Relaxed structures: P-3m1 TiSe2(0001) on Pmmn Ag3Sn(100)

6 cells of TiSe2(0001) on 2 of Ag3Sn(100), with [1-100] along [010]; the film is strained by −2.0% and −2.9% in the plane and +2.0% along its normal. The learned potential PET-MAD placed the film on the substrate, for up to three pairs of terminations. DFT then relaxed up to 6 Å on each side of the interface, with the rest of the substrate held and the rest of the film rigid, and the same atoms of each slab alone.

The interface (30 Ag, 24 Se, 10 Sn and 12 Ti atoms), relaxed in r2SCAN+rVV10:
76
Lattice="0 6.0215 0 -10.3303 0 0 0 0 35.84" pbc="T T F"
Sn -9.432 0.003 7.109
Sn -4.267 0.003 7.109
Ag -6.883 1.488 7.365
Ag -1.718 1.488 7.365
Ag -9.427 3.01 7.351
Ag -4.262 3.01 7.351
Ag -6.883 4.535 7.366
Ag -1.718 4.535 7.366
Ag -6.019 0.001 9.714
Ag -0.854 0.001 9.714
Ag -8.62 1.463 9.706
Ag -3.455 1.463 9.706
Sn -6.057 3.013 9.725
Sn -0.892 3.013 9.725
Ag -8.623 4.561 9.706
Ag -3.458 4.561 9.706
Sn -9.462 0 12.115
Sn -4.296 0 12.115
Ag -6.906 1.506 12.115
Ag -1.74 1.506 12.115
Ag -9.436 3.011 12.115
Ag -4.271 3.011 12.115
Ag -6.906 4.516 12.115
Ag -1.74 4.516 12.115
Ag -6.082 0.002 14.504
Ag -0.911 0.013 14.489
Ag -8.601 1.506 14.502
Ag -3.453 1.501 14.478
Sn -6.059 3.014 14.544
Ag -8.618 4.509 14.498
Ag -3.438 4.518 14.507
Sn -0.888 3.01 14.574
Sn -9.474 0.023 16.853
Ag -6.865 1.531 16.929
Ag -1.781 1.519 16.917
Ag -9.44 3.013 16.923
Ag -4.26 3.002 16.895
Ag -6.922 4.556 16.904
Ag -1.727 4.565 16.918
Sn -4.324 5.968 16.912
Se -9.562 2.115 19.592
Se -6.136 2.063 19.585
Se -2.649 2.063 19.585
Se -7.803 5.068 19.596
Se -0.986 5.063 19.601
Se -4.397 5.103 19.651
Ti -9.558 0.065 21.142
Ti -6.129 0.066 21.209
Ti -2.663 0.068 21.206
Ti -4.394 3.049 21.165
Ti -7.841 3.078 21.192
Ti -0.951 3.078 21.199
Se -7.856 1.071 22.708
Se -4.396 1.082 22.723
Se -0.933 1.067 22.709
Se -9.559 4.098 22.705
Se -6.106 4.074 22.711
Se -2.683 4.077 22.712
Se -9.548 2.092 25.782
Se -6.105 2.092 25.782
Se -2.661 2.092 25.782
Se -7.826 5.103 25.782
Se -4.383 5.103 25.782
Se -0.94 5.103 25.782
Ti -9.553 0.076 27.334
Ti -6.109 0.076 27.334
Ti -2.666 0.076 27.334
Ti -7.831 3.087 27.334
Ti -4.388 3.087 27.334
Ti -0.944 3.087 27.334
Se -7.825 1.095 28.885
Se -4.382 1.095 28.885
Se -0.939 1.095 28.885
Se -9.547 4.106 28.885
Se -6.104 4.106 28.885
Se -2.66 4.106 28.885

The strained slab of P-3m1 TiSe2(0001) alone (24 Se and 12 Ti atoms), relaxed in r2SCAN+rVV10:
36
Lattice="0 6.0215 0 -10.3303 0 0 0 0 22.4" pbc="T T F"
Se -9.559 2.067 6.577
Se -6.115 2.067 6.577
Se -2.672 2.067 6.577
Se -7.837 5.078 6.577
Se -4.393 5.078 6.577
Se -0.95 5.078 6.577
Ti -9.558 0.065 8.135
Ti -6.115 0.065 8.135
Ti -2.671 0.065 8.135
Ti -7.837 3.076 8.135
Ti -4.393 3.076 8.135
Ti -0.95 3.076 8.135
Se -7.837 1.071 9.683
Se -4.393 1.071 9.683
Se -0.95 1.071 9.683
Se -9.558 4.082 9.683
Se -6.115 4.082 9.683
Se -2.671 4.082 9.683
Se -9.558 2.079 12.673
Se -6.115 2.079 12.673
Se -2.671 2.079 12.673
Se -7.837 5.09 12.673
Se -4.393 5.09 12.673
Se -0.95 5.09 12.673
Ti -9.563 0.064 14.225
Ti -6.119 0.064 14.225
Ti -2.676 0.064 14.225
Ti -7.841 3.074 14.225
Ti -4.398 3.074 14.225
Ti -0.954 3.074 14.225
Se -7.836 1.082 15.776
Se -4.392 1.082 15.776
Se -0.949 1.082 15.776
Se -9.557 4.093 15.776
Se -6.114 4.093 15.776
Se -2.67 4.093 15.776
